Relaxed structures from a DFT study of H2S adsorbed on a free monolayer of WS2

They can include metastable forms and reference structures, such as a clean host or a free molecule. Learned potentials proposed many of the starting structures, and made any amorphous part.

A slab (H2S33W16), relaxed in r2SCAN+rVV10 with the first atom held:
51
Lattice="12.6823 0 0 -6.3411 10.9832 0 0 0 20" pbc="T T F"
S 1.585 0.915 5
S 4.757 0.915 5.001
S 7.926 0.915 5.003
S 11.096 0.915 5.001
S -0.001 3.662 5.001
S 3.171 3.662 5.001
S 6.341 3.661 5.003
S 9.511 3.661 5.003
S -1.585 6.407 5.003
S 1.585 6.408 5.003
S 4.755 6.407 5.002
S 7.926 6.406 5.002
S -3.17 9.152 5.002
S 0 9.153 5.003
S 3.17 9.153 5.003
S 6.34 9.153 5.002
W -0.001 1.831 6.562
W 3.172 1.831 6.562
W 6.341 1.83 6.565
W 9.512 1.83 6.565
W -1.585 4.576 6.565
W 1.585 4.576 6.564
W 4.756 4.576 6.564
W 7.926 4.576 6.565
W -3.171 7.322 6.564
W 0 7.322 6.565
W 3.171 7.322 6.565
W 6.341 7.322 6.564
W -4.756 10.068 6.563
W -1.585 10.069 6.565
W 1.585 10.068 6.566
W 4.755 10.069 6.565
S 1.585 0.919 8.12
S 4.755 0.916 8.128
S 7.926 0.915 8.128
S 11.098 0.916 8.128
S 0 3.66 8.126
S 3.17 3.66 8.126
S 6.341 3.661 8.127
S 9.512 3.661 8.127
S -1.586 6.407 8.127
S 1.585 6.406 8.127
S 4.756 6.407 8.127
S 7.926 6.407 8.127
S -3.171 9.152 8.126
S 0 9.153 8.128
S 3.171 9.153 8.128
S 6.341 9.152 8.126
H -4.725 9.946 10.669
S 1.544 0.043 11.464
H -4.788 10.27 12.573

A slab (H2S33W16), relaxed in r2SCAN+rVV10 with the first atom held:
51
Lattice="12.6823 0 0 -6.3411 10.9832 0 0 0 20" pbc="T T F"
S 1.585 0.915 5
S 4.756 0.916 4.998
S 7.928 0.916 5
S 11.098 0.916 5.001
S 0 3.661 5.001
S 3.171 3.662 4.999
S 6.342 3.662 5
S 9.512 3.661 5.001
S -1.585 6.406 5
S 1.586 6.407 4.999
S 4.757 6.407 5
S 7.927 6.407 5.001
S -3.17 9.153 5.002
S 0.001 9.153 5
S 3.172 9.153 5
S 6.342 9.153 5.001
W 0.001 1.831 6.563
W 3.171 1.831 6.561
W 6.341 1.831 6.561
W 9.512 1.831 6.564
W -1.584 4.576 6.563
W 1.586 4.576 6.562
W 4.757 4.576 6.562
W 7.927 4.576 6.563
W -3.169 7.321 6.563
W 0.001 7.321 6.561
W 3.171 7.322 6.562
W 6.342 7.322 6.563
W -4.756 10.069 6.563
W -1.584 10.07 6.562
W 1.587 10.068 6.562
W 4.757 10.068 6.563
S 1.587 0.916 8.126
S 4.756 0.918 8.123
S 7.926 0.915 8.125
S 11.098 0.915 8.126
S 0.001 3.661 8.125
S 3.171 3.661 8.124
S 6.341 3.661 8.125
S 9.512 3.661 8.126
S -1.584 6.407 8.125
S 1.586 6.407 8.124
S 4.756 6.407 8.125
S 7.927 6.407 8.125
S -3.17 9.153 8.124
S 0.002 9.151 8.121
S 3.171 9.153 8.125
S 6.342 9.153 8.126
H -1.939 9.641 10.724
H -0.151 10.329 10.933
S -1.271 10.316 11.674

A slab (H2S33W16), relaxed in r2SCAN+rVV10 with the first atom held:
51
Lattice="12.6823 0 0 -6.3411 10.9832 0 0 0 20" pbc="T T F"
S 1.585 0.915 5
S 4.756 0.915 5.002
S 7.925 0.915 5.002
S 11.097 0.915 5.002
S 0 3.661 5.003
S 3.17 3.662 5.002
S 6.341 3.662 5.002
S 9.511 3.662 5.002
S -1.586 6.407 5.004
S 1.585 6.407 5.004
S 4.755 6.407 5.003
S 7.926 6.407 5.003
S -3.171 9.153 5.003
S -0.001 9.152 5.003
S 3.17 9.152 5.003
S 6.341 9.153 5.004
W 0.001 1.83 6.564
W 3.17 1.831 6.562
W 6.341 1.831 6.564
W 9.51 1.832 6.563
W -1.586 4.576 6.565
W 1.585 4.576 6.566
W 4.755 4.576 6.565
W 7.926 4.577 6.565
W -3.171 7.322 6.566
W 0 7.322 6.566
W 3.17 7.322 6.566
W 6.341 7.321 6.565
W -4.755 10.07 6.565
W -1.586 10.068 6.565
W 1.585 10.068 6.565
W 4.755 10.068 6.565
S 1.588 0.917 8.125
S 4.755 0.916 8.127
S 7.926 0.916 8.127
S 11.095 0.917 8.123
S 0 3.66 8.128
S 3.171 3.66 8.127
S 6.34 3.661 8.127
S 9.511 3.661 8.127
S -1.586 6.407 8.128
S 1.585 6.407 8.128
S 4.755 6.406 8.128
S 7.926 6.407 8.128
S -3.171 9.154 8.128
S -0.001 9.153 8.128
S 3.17 9.153 8.128
S 6.341 9.153 8.126
H 6.348 10.323 10.796
H -0.638 1.151 10.913
S 0.125 0.351 11.673

A slab (H2S33W16), relaxed in r2SCAN+rVV10 with the first atom held:
51
Lattice="12.6823 0 0 -6.3411 10.9832 0 0 0 20" pbc="T T F"
S 1.585 0.915 5
S 4.756 0.915 4.999
S 7.926 0.915 4.999
S 11.096 0.915 4.999
S -0.001 3.661 4.999
S 3.17 3.66 4.999
S 6.341 3.66 5
S 9.511 3.66 5
S -1.585 6.406 4.998
S 1.585 6.406 4.999
S 4.755 6.406 4.998
S 7.926 6.405 4.999
S -3.171 9.152 4.997
S 0 9.152 4.998
S 3.17 9.152 4.998
S 6.34 9.152 4.998
W -0.002 1.83 6.561
W 3.172 1.83 6.562
W 6.341 1.83 6.562
W 9.511 1.83 6.562
W -1.586 4.576 6.562
W 1.585 4.576 6.562
W 4.756 4.576 6.562
W 7.926 4.576 6.562
W -3.171 7.322 6.56
W 0 7.322 6.561
W 3.17 7.322 6.561
W 6.34 7.321 6.56
W -4.756 10.066 6.56
W -1.585 10.068 6.56
W 1.585 10.067 6.561
W 4.755 10.068 6.56
S 1.585 0.915 8.122
S 4.756 0.914 8.124
S 7.926 0.914 8.124
S 11.096 0.914 8.124
S -0.001 3.661 8.124
S 3.17 3.661 8.124
S 6.341 3.66 8.124
S 9.511 3.66 8.124
S -1.586 6.407 8.123
S 1.585 6.407 8.123
S 4.755 6.407 8.123
S 7.926 6.408 8.124
S -3.169 9.151 8.121
S -0.001 9.152 8.123
S 3.17 9.152 8.123
S 6.339 9.151 8.121
H -4.849 10.535 10.658
H -4.889 8.624 10.904
S -4.734 9.694 11.699

A slab (H2S33W16), relaxed in r2SCAN+rVV10 with the first atom held:
51
Lattice="12.6823 0 0 -6.3411 10.9832 0 0 0 20" pbc="T T F"
S 1.585 0.915 5
S 4.755 0.915 5.001
S 7.925 0.915 5.002
S 11.094 0.915 5
S -0.001 3.663 4.999
S 3.17 3.662 5.001
S 6.34 3.661 5.002
S 9.51 3.661 5.001
S -1.586 6.407 5
S 1.585 6.408 5.002
S 4.755 6.407 5.002
S 7.924 6.407 5.001
S -3.171 9.153 5
S -0.001 9.153 5.002
S 3.17 9.153 5.003
S 6.34 9.153 5.003
W -0.002 1.832 6.56
W 3.171 1.831 6.563
W 6.339 1.83 6.564
W 9.511 1.831 6.564
W -1.586 4.577 6.562
W 1.584 4.576 6.563
W 4.755 4.576 6.564
W 7.925 4.576 6.564
W -3.171 7.322 6.561
W -0.001 7.323 6.563
W 3.17 7.323 6.565
W 6.341 7.321 6.565
W -4.755 10.068 6.564
W -1.587 10.068 6.564
W 1.584 10.068 6.565
W 4.754 10.069 6.564
S 1.583 0.919 8.121
S 4.754 0.915 8.127
S 7.925 0.916 8.127
S 11.097 0.917 8.126
S -0.001 3.661 8.124
S 3.169 3.661 8.126
S 6.34 3.661 8.127
S 9.511 3.662 8.125
S -1.587 6.407 8.125
S 1.584 6.407 8.126
S 4.755 6.407 8.127
S 7.927 6.407 8.126
S -3.17 9.15 8.125
S -0.002 9.153 8.127
S 3.169 9.153 8.127
S 6.341 9.153 8.126
H -5.154 10.093 10.734
S -4.303 10.876 11.417
H -4.218 9.991 12.423
